Relaxed crystal structures

KZn4SbO7 (P63mc), relaxed in r2SCAN:
{"group": "P6_3mc", "cell": {"a": 6.134, "c": 9.956}, "sites": [["K", "2b", "1/3", "2/3", 0], ["Zn", "2a", 0, 0, 0.0693], ["Zn", "6c", 0.1733, 0.8267, 0.3153], ["Sb", "2b", "1/3", "2/3", 0.6271], ["O", "2a", 0, 0, 0.2643], ["O", "6c", 0.1783, 0.8217, 0.5111], ["O", "6c", 0.4883, 0.5117, 0.7419]]}

KBe4SbO7 (P63mc), relaxed in r2SCAN:
{"group": "P6_3mc", "cell": {"a": 5.479, "c": 8.937}, "sites": [["K", "2b", "1/3", "2/3", 0], ["Be", "2a", 0, 0, 0.0639], ["Be", "6c", 0.1659, 0.8341, 0.3118], ["Sb", "2b", "1/3", "2/3", 0.6247], ["O", "2a", 0, 0, 0.2499], ["O", "6c", 0.1616, 0.8384, 0.4966], ["O", "6c", 0.5044, 0.4956, 0.7534]]}

K2Al5Sb3O16 (P1), relaxed in r2SCAN:
{"group": "P1", "cell": {"a": 7.217, "b": 7.156, "c": 5.909, "alpha": 77.87, "beta": 77.71, "gamma": 87.28}, "sites": [["K", "1a", 0, 0, 0.25], ["K", "1a", 0.0293, 0.0517, 0.7211], ["Sb", "1a", 0.5356, 0.8223, 0.9124], ["Al", "1a", 0.5377, 0.8248, 0.4104], ["Sb", "1a", 0.5087, 0.208, 0.079], ["Al", "1a", 0.5026, 0.2033, 0.5728], ["Sb", "1a", 0.184, 0.5309, 0.8142], ["Al", "1a", 0.1855, 0.535, 0.3233], ["Al", "1a", 0.8314, 0.5014, 0.1837], ["Al", "1a", 0.827, 0.5029, 0.6513], ["O", "1a", 0.3715, 0.0668, 0.8946], ["O", "1a", 0.3815, 0.0632, 0.3925], ["O", "1a", 0.669, 0.9664, 0.0931], ["O", "1a", 0.6547, 0.9675, 0.5955], ["O", "1a", 0.9591, 0.3687, 0.9199], ["O", "1a", 0.9675, 0.3817, 0.4145], ["O", "1a", 0.0619, 0.6635, 0.0693], ["O", "1a", 0.0576, 0.666, 0.5637], ["O", "1a", 0.7237, 0.6242, 0.9133], ["O", "1a", 0.719, 0.6426, 0.4094], ["O", "1a", 0.3088, 0.4023, 0.0806], ["O", "1a", 0.308, 0.3893, 0.5701], ["O", "1a", 0.3891, 0.7244, 0.7131], ["O", "1a", 0.3886, 0.7216, 0.2306], ["O", "1a", 0.6446, 0.3124, 0.2743], ["O", "1a", 0.6373, 0.3134, 0.7547]]}

K2Sb2Si5O16 (P1), relaxed in r2SCAN:
{"group": "P1", "cell": {"a": 7.125, "b": 6.922, "c": 5.588, "alpha": 77.6, "beta": 78.15, "gamma": 86.99}, "sites": [["K", "1a", 0, 0, 0.25], ["K", "1a", -0.0064, 0.0853, 0.7226], ["Sb", "1a", 0.4978, 0.8671, 0.9325], ["Si", "1a", 0.5029, 0.8863, 0.4128], ["Si", "1a", 0.4602, 0.2633, 0.0843], ["Si", "1a", 0.4612, 0.2587, 0.578], ["Sb", "1a", 0.1483, 0.5615, 0.824], ["Si", "1a", 0.7964, 0.5272, 0.1864], ["Si", "1a", 0.7926, 0.5338, 0.6603], ["O", "1a", 0.3489, 0.1189, 0.8986], ["O", "1a", 0.3586, 0.1167, 0.3937], ["O", "1a", 0.6324, 1.0238, 0.1121], ["O", "1a", 0.6221, 1.0137, 0.59], ["O", "1a", 0.903, 0.3912, 0.9378], ["O", "1a", 0.8792, 0.4008, 0.4376], ["O", "1a", -0.0166, 0.6936, 0.0695], ["O", "1a", -0.0169, 0.6923, 0.5977], ["O", "1a", 0.6749, 0.6487, 0.9256], ["O", "1a", 0.6732, 0.6854, 0.4247], ["O", "1a", 0.2858, 0.4304, 0.0777], ["O", "1a", 0.2766, 0.4128, 0.5868], ["O", "1a", 0.3491, 0.7825, 0.7116], ["O", "1a", 0.3614, 0.7835, 0.2641], ["O", "1a", 0.591, 0.361, 0.2729], ["O", "1a", 0.5944, 0.3523, 0.7725]]}

KBe4SbO7 (F-43m), relaxed in r2SCAN:
{"group": "F-43m", "cell": {"a": 7.746}, "sites": [["K", "4a", 0, 0, 0], ["Be", "16e", 0.624, 0.624, 0.624], ["Sb", "4c", 0.25, 0.25, 0.25], ["O", "4b", 0.5, 0.5, 0.5], ["O", "24g", 0.5067, 0.25, 0.25]]}

KBe4SbO7 (P63mc), relaxed in r2SCAN:
{"group": "P6_3mc", "cell": {"a": 5.478, "c": 17.881}, "sites": [["K", "2a", 0, 0, 0], ["K", "2b", "1/3", "2/3", 0.2502], ["Sb", "2b", "1/3", "2/3", 0.0626], ["Sb", "2a", 0, 0, 0.3125], ["Be", "2b", "1/3", "2/3", 0.5322], ["Be", "2b", "1/3", "2/3", 0.782], ["Be", "6c", 0.8326, 0.1674, 0.1561], ["Be", "6c", 0.5014, 0.4986, 0.4061], ["O", "2b", "1/3", "2/3", 0.625], ["O", "2b", "1/3", "2/3", 0.8752], ["O", "6c", 0.5045, 0.4955, 0.9984], ["O", "6c", 0.1622, 0.8378, 0.1269], ["O", "6c", 0.8282, 0.1718, 0.2484], ["O", "6c", 0.1711, 0.8289, 0.3767]]}

KBe4SbO7 (P3m1), relaxed in r2SCAN:
{"group": "P3m1", "cell": {"a": 5.598, "c": 4.579}, "sites": [["K", "1b", "1/3", "2/3", 0], ["Sb", "1c", "2/3", "1/3", 0.2022], ["Be", "1a", 0, 0, 0.1344], ["Be", "3d", 0.8376, 0.1624, 0.6307], ["O", "1a", 0, 0, 0.498], ["O", "3d", 0.8425, 0.1575, 0.9837], ["O", "3d", 0.5166, 0.4834, 0.4991]]}
